Relaxed structures: F-43m InAs(110) on R-3c LaAlO3(11-20)

3 cells of InAs(110) on 2 of LaAlO3(11-20), with [1-1-2] along [2-201]; the film is strained by +1.5% and +1.2% in the plane and −0.8% along its normal. The learned potential PET-MAD placed the film on the substrate, for up to three pairs of terminations. DFT then relaxed up to 6 Å on each side of the interface, with the rest of the substrate held and the rest of the film rigid, and the same atoms of each slab alone.

The strained slab of F-43m InAs(110) alone (33 As and 33 In atoms), relaxed in r2SCAN+rVV10:
66
Lattice="-0.0204 7.5582 0 -10.6788 0 0 0 0 35.84" pbc="T T F"
As -6.341 0.394 7.018
As -9.908 2.913 7.019
As -2.795 5.432 7.018
In -8.854 0.62 7.745
In -1.742 3.139 7.745
In -5.308 5.659 7.745
In -5.557 1.506 9.296
In -9.123 4.025 9.296
In -2.011 6.544 9.296
As -2.898 1.488 9.411
As -6.464 4.008 9.411
As -10.031 6.527 9.411
In -9.1 0.271 11.547
As -6.434 0.263 11.494
As -10 2.783 11.494
In -1.987 2.79 11.547
In -5.553 5.309 11.547
As -2.888 5.302 11.494
In -5.553 1.513 13.651
As -2.895 1.496 13.651
In -9.12 4.033 13.651
As -6.461 4.015 13.651
As -10.027 6.535 13.651
In -2.007 6.552 13.651
As -6.451 0.236 15.786
In -9.109 0.254 15.785
As -10.017 2.756 15.786
In -1.997 2.773 15.785
In -5.563 5.292 15.785
As -2.905 5.275 15.786
In -5.553 1.513 17.919
As -2.895 1.496 17.92
In -9.12 4.033 17.919
As -6.461 4.015 17.92
As -10.027 6.535 17.92
In -2.007 6.552 17.919
As -6.451 0.236 20.054
In -9.109 0.254 20.054
As -10.017 2.756 20.054
In -1.997 2.773 20.054
In -5.563 5.292 20.054
As -2.905 5.275 20.054
In -5.553 1.513 22.188
As -2.895 1.496 22.189
In -9.12 4.033 22.188
As -6.461 4.015 22.189
As -10.027 6.535 22.189
In -2.007 6.552 22.188
In -9.097 0.27 24.288
As -6.431 0.262 24.345
As -9.997 2.781 24.345
In -1.985 2.79 24.288
In -5.551 5.309 24.288
As -2.885 5.301 24.345
As -2.898 1.487 26.429
As -6.464 4.007 26.429
As -10.03 6.526 26.429
In -5.552 1.511 26.536
In -9.119 4.031 26.536
In -2.006 6.55 26.536
In -8.861 0.616 28.091
In -1.748 3.135 28.091
In -5.315 5.655 28.091
As -6.342 0.396 28.816
As -9.908 2.915 28.816
As -2.796 5.435 28.816

The interface (28 Al, 33 As, 33 In, 28 La and 84 O atoms), relaxed in r2SCAN+rVV10:
206
Lattice="-0.0204 7.5582 0 -10.6788 0 0 0 0 56" pbc="T T F"
O -8.99 0.021 7.272
O -3.65 0.021 7.272
O -7.043 3.759 7.274
O -1.704 3.759 7.274
La -8.025 5.67 8.213
O -5.355 5.668 8.168
La -2.686 5.67 8.213
O -0.015 5.668 8.168
O -10.682 1.89 8.3
La -8.014 1.893 8.258
O -5.343 1.89 8.3
La -2.674 1.893 8.258
Al -5.569 3.799 8.362
Al -0.229 3.799 8.362
Al -10.48 7.539 8.362
Al -5.141 7.539 8.362
O -9.275 3.832 9.427
O -3.936 3.832 9.427
O -6.774 7.505 9.422
O -1.435 7.505 9.422
O -9.491 7.489 9.85
O -4.151 7.489 9.85
O -6.558 3.844 9.851
O -1.219 3.844 9.851
O -8.014 1.889 10.86
O -2.675 1.889 10.86
Al -8.024 0.007 10.976
Al -2.685 0.007 10.976
La -5.345 1.892 10.982
La -0.006 1.892 10.982
Al -8.004 3.772 10.977
Al -2.665 3.772 10.977
La -5.355 5.67 10.996
La -0.016 5.67 10.996
O -8.023 5.67 11.082
O -2.683 5.67 11.082
O -6.634 0.082 12.27
O -1.295 0.082 12.27
O -9.393 3.697 12.273
O -4.053 3.697 12.273
O -9.291 0.105 12.38
O -3.952 0.105 12.38
O -6.736 3.671 12.379
O -1.396 3.671 12.379
O -5.355 5.669 13.504
O -0.015 5.669 13.504
Al -5.339 0 13.655
Al 0 0 13.655
La -8.014 1.89 13.655
La -2.675 1.89 13.655
Al -5.35 3.779 13.655
Al -0.01 3.779 13.655
La -8.024 5.669 13.655
La -2.685 5.669 13.655
O -5.345 1.89 13.805
O -0.005 1.89 13.805
O -6.76 3.885 14.917
O -1.42 3.885 14.917
O -9.289 7.452 14.917
O -3.95 7.452 14.917
O -9.43 3.885 15.067
O -4.09 3.885 15.067
O -6.619 7.452 15.067
O -1.28 7.452 15.067
O -8.014 1.89 16.179
O -2.675 1.89 16.179
Al -8.009 0 16.329
Al -2.67 0 16.329
La -5.345 1.89 16.329
La -0.005 1.89 16.329
Al -8.019 3.779 16.329
Al -2.68 3.779 16.329
La -5.355 5.669 16.329
La -0.015 5.669 16.329
O -8.024 5.669 16.48
O -2.685 5.669 16.48
O -9.419 0.106 17.592
O -4.08 0.106 17.592
O -6.609 3.673 17.592
O -1.27 3.673 17.592
O -6.75 0.106 17.742
O -1.41 0.106 17.742
O -9.279 3.673 17.742
O -3.939 3.673 17.742
O -5.355 5.669 18.854
O -0.015 5.669 18.854
Al -5.339 0 19.004
Al 0 0 19.004
La -8.014 1.89 19.004
La -2.675 1.89 19.004
Al -5.35 3.779 19.004
Al -0.01 3.779 19.004
La -8.024 5.669 19.004
La -2.685 5.669 19.004
O -5.345 1.89 19.155
O -0.005 1.89 19.155
O -9.307 3.908 20.306
O -3.978 3.887 20.279
O -6.726 7.434 20.33
O -1.385 7.461 20.293
O -6.647 3.877 20.416
O -1.311 3.854 20.376
O -9.395 7.462 20.414
O -4.053 7.473 20.375
O -8.008 1.887 21.568
O -2.691 1.892 21.553
Al -2.64 0.002 21.669
La -5.343 1.913 21.689
La -0.012 1.871 21.673
Al -8.038 3.784 21.715
Al -2.716 3.778 21.656
La -10.691 5.655 21.675
La -5.357 5.68 21.673
Al -8.01 7.555 21.719
O -2.672 5.668 21.758
O -8.024 5.672 21.895
O -1.196 0.065 22.832
O -4.181 3.76 22.803
O -6.617 0.118 22.931
O -9.455 3.642 22.854
O -3.911 0.062 23.17
O -1.444 3.694 23.165
O -9.22 0.074 23.316
O -6.82 3.714 23.302
Al -10.551 3.738 24.239
O -0.029 5.612 24.214
Al -5.447 0.058 24.266
La -2.71 5.624 24.266
O -5.368 5.731 24.252
Al -0.179 7.532 24.331
O -5.25 1.914 24.401
La -2.67 1.915 24.444
Al -5.18 3.803 24.376
La -8.008 1.898 24.515
O -0.068 1.878 24.475
La -7.957 5.702 24.49
O -3.628 3.889 25.323
O -1.69 7.373 25.374
O -9.215 3.783 25.457
O -6.636 0.143 25.648
As -6.437 3.898 26.994
As -9.697 6.856 27.103
In -5.701 1.336 27.331
As -3.056 1.654 27.427
In -9.004 4.3 27.541
In -1.59 7.116 27.543
In -5.478 5.167 29.153
As -2.825 5.396 29.208
In -9.028 0.352 29.399
As -10.077 2.808 29.386
As -6.431 0.085 29.475
In -2.077 2.905 29.451
As -6.399 4.032 31.399
In -2.02 6.57 31.443
In -5.503 1.531 31.481
As -2.866 1.522 31.526
In -9.076 4.09 31.48
As -10.033 6.582 31.463
In -9.081 0.283 33.597
As -6.422 0.265 33.597
As -9.988 2.785 33.597
In -1.968 2.802 33.597
In -5.535 5.321 33.597
As -2.876 5.304 33.597
In -5.524 1.542 35.731
As -2.866 1.525 35.732
As -6.432 4.044 35.732
In -9.091 4.062 35.731
As -9.998 6.564 35.732
In -1.978 6.581 35.731
In -9.081 0.283 37.865
As -6.422 0.265 37.866
As -9.988 2.785 37.866
In -1.968 2.802 37.865
In -5.535 5.321 37.865
As -2.876 5.304 37.866
In -5.524 1.542 40
As -2.866 1.525 40
As -6.432 4.044 40
In -9.091 4.062 40
As -9.998 6.564 40
In -1.978 6.581 40
In -9.081 0.283 42.134
As -6.422 0.265 42.135
As -9.988 2.785 42.135
In -1.968 2.802 42.134
In -5.535 5.321 42.134
As -2.876 5.304 42.135
In -5.512 1.559 44.234
In -9.079 4.079 44.234
In -1.966 6.598 44.234
As -2.846 1.551 44.291
As -6.412 4.07 44.291
As -9.979 6.59 44.291
As -6.425 0.257 46.375
As -9.991 2.776 46.375
As -2.879 5.295 46.375
In -9.08 0.281 46.483
In -1.967 2.8 46.483
In -5.534 5.32 46.483
In -5.276 1.905 48.037
In -8.842 4.424 48.037
In -1.73 6.943 48.037
As -2.757 1.685 48.762
As -6.323 4.204 48.762
As -9.889 6.723 48.762

The interface (28 Al, 33 As, 33 In, 28 La and 84 O atoms), relaxed in r2SCAN+rVV10:
206
Lattice="-0.0204 7.5582 0 -10.6788 0 0 0 0 56" pbc="T T F"
O -9.022 0.021 7.191
O -3.682 0.021 7.191
O -9.048 3.772 7.235
O -3.709 3.772 7.235
O -5.52 5.679 8.038
O -0.18 5.679 8.038
La -8.076 1.896 8.178
O -5.452 1.883 8.205
La -2.736 1.896 8.178
O -0.112 1.883 8.205
La -8.083 5.682 8.159
La -2.744 5.682 8.159
Al -10.54 3.81 8.305
Al -5.201 3.81 8.305
Al -10.53 7.535 8.283
Al -5.19 7.535 8.283
O -6.767 3.824 9.387
O -1.428 3.824 9.387
O -6.718 7.517 9.466
O -1.378 7.517 9.466
O -9.435 7.45 9.708
O -4.096 7.45 9.708
O -9.489 3.871 9.776
O -4.15 3.871 9.776
O -8.032 1.891 10.779
O -2.693 1.891 10.779
Al -8.014 0.006 10.903
Al -2.675 0.006 10.903
La -5.359 1.877 10.906
La -0.02 1.877 10.906
Al -8.011 3.773 10.902
Al -2.672 3.773 10.902
La -5.397 5.689 10.93
La -0.058 5.689 10.93
O -7.969 5.666 11.022
O -2.629 5.666 11.022
O -6.587 3.672 12.145
O -1.248 3.672 12.145
O -6.683 0.099 12.25
O -1.344 0.099 12.25
O -9.346 0.093 12.256
O -4.007 0.093 12.256
O -9.243 3.693 12.365
O -3.903 3.693 12.365
O -5.355 5.669 13.43
O -0.015 5.669 13.43
Al -5.339 0 13.58
Al 0 0 13.58
La -8.014 1.89 13.58
La -2.675 1.89 13.58
Al -5.35 3.779 13.58
Al -0.01 3.779 13.58
La -8.024 5.669 13.58
La -2.685 5.669 13.58
O -5.345 1.89 13.731
O -0.005 1.89 13.731
O -6.76 3.885 14.842
O -1.42 3.885 14.842
O -9.289 7.452 14.842
O -3.95 7.452 14.842
O -9.43 3.885 14.993
O -4.09 3.885 14.993
O -6.619 7.452 14.993
O -1.28 7.452 14.993
O -8.014 1.89 16.105
O -2.675 1.89 16.105
Al -8.009 0 16.255
Al -2.67 0 16.255
La -5.345 1.89 16.255
La -0.005 1.89 16.255
Al -8.019 3.779 16.255
Al -2.68 3.779 16.255
La -5.355 5.669 16.255
La -0.015 5.669 16.255
O -8.024 5.669 16.405
O -2.685 5.669 16.405
O -9.419 0.106 17.517
O -4.08 0.106 17.517
O -6.609 3.673 17.517
O -1.27 3.673 17.517
O -6.75 0.106 17.668
O -1.41 0.106 17.668
O -9.279 3.673 17.668
O -3.939 3.673 17.668
O -5.355 5.669 18.779
O -0.015 5.669 18.779
Al -5.339 0 18.93
Al 0 0 18.93
La -8.014 1.89 18.93
La -2.675 1.89 18.93
Al -5.35 3.779 18.93
Al -0.01 3.779 18.93
La -8.024 5.669 18.93
La -2.685 5.669 18.93
O -5.345 1.89 19.08
O -0.005 1.89 19.08
O -4.012 3.893 20.245
O -9.264 7.457 20.16
O -3.943 7.462 20.194
O -9.359 3.89 20.277
O -6.684 3.886 20.277
O -1.352 3.9 20.276
O -6.609 7.443 20.368
O -1.266 7.438 20.37
O -2.615 1.887 21.436
O -7.963 1.888 21.462
Al -8.011 0.006 21.614
Al -2.662 0.011 21.633
La -5.382 1.891 21.589
La -0.058 1.873 21.615
Al -8.023 3.774 21.609
Al -2.702 3.771 21.602
La -10.692 5.681 21.592
La -5.354 5.656 21.591
O -8.019 5.67 21.762
O -2.721 5.671 21.768
O -9.481 0.114 22.753
O -4.086 0.161 22.844
O -4.122 3.6 22.772
O -9.374 3.644 22.864
O -6.772 0.109 23.138
O -1.433 0.084 23.119
O -6.729 3.683 23.079
O -1.426 3.701 23.072
O -5.465 5.68 24.131
O -0.058 5.655 24.111
Al -5.223 0.012 24.231
Al -10.6 3.744 24.153
Al -5.195 3.784 24.213
Al -10.539 0.023 24.288
La -8.049 5.677 24.29
La -2.673 5.694 24.295
La -8.079 1.913 24.374
O -0.138 1.89 24.384
La -2.73 1.905 24.46
O -5.496 1.89 24.567
O -3.7 3.93 25.225
O -8.92 7.552 25.232
O -9.418 3.823 25.486
O -3.863 7.392 25.451
As -0.569 6.958 26.957
As -7.095 4.693 27.213
In -9.774 4.705 27.386
As -3.553 2.128 27.494
In -3.132 7.175 27.593
In -6.075 2.359 27.808
In -10.215 0.693 29.108
As -7.483 0.723 29.313
As -0.167 3.272 29.353
In -6.465 5.837 29.477
In -2.794 3.325 29.608
As -3.865 5.726 29.601
As -0.229 7.075 31.446
In -6.547 1.999 31.507
In -10.044 4.54 31.533
As -3.862 1.997 31.603
As -7.403 4.522 31.555
In -2.88 7.106 31.596
As -7.381 0.744 33.67
In -10.04 0.762 33.67
In -2.927 3.281 33.67
As -0.269 3.264 33.67
In -6.494 5.801 33.67
As -3.835 5.783 33.67
In -6.484 2.021 35.804
As -3.825 2.004 35.805
In -10.05 4.541 35.804
As -7.391 4.524 35.805
As -0.279 7.043 35.805
In -2.938 7.06 35.804
As -7.381 0.744 37.939
In -10.04 0.762 37.938
In -2.927 3.281 37.938
As -0.269 3.264 37.939
In -6.494 5.801 37.938
As -3.835 5.783 37.939
In -6.484 2.021 40.073
As -3.825 2.004 40.073
In -10.05 4.541 40.073
As -7.391 4.524 40.073
As -0.279 7.043 40.073
In -2.938 7.06 40.073
As -7.381 0.744 42.208
In -10.04 0.762 42.207
In -2.927 3.281 42.207
As -0.269 3.264 42.208
In -6.494 5.801 42.207
As -3.835 5.783 42.208
In -6.471 2.038 44.307
In -10.038 4.558 44.307
In -2.925 7.077 44.307
As -3.805 2.03 44.364
As -7.372 4.549 44.364
As -0.259 7.069 44.364
As -7.384 0.736 46.449
As -0.272 3.255 46.449
As -3.838 5.774 46.449
In -10.039 0.76 46.555
In -2.927 3.279 46.555
In -6.493 5.799 46.555
In -6.235 2.384 48.11
In -9.801 4.903 48.11
In -2.689 7.422 48.11
As -3.716 2.164 48.835
As -7.282 4.683 48.835
As -0.17 7.202 48.835
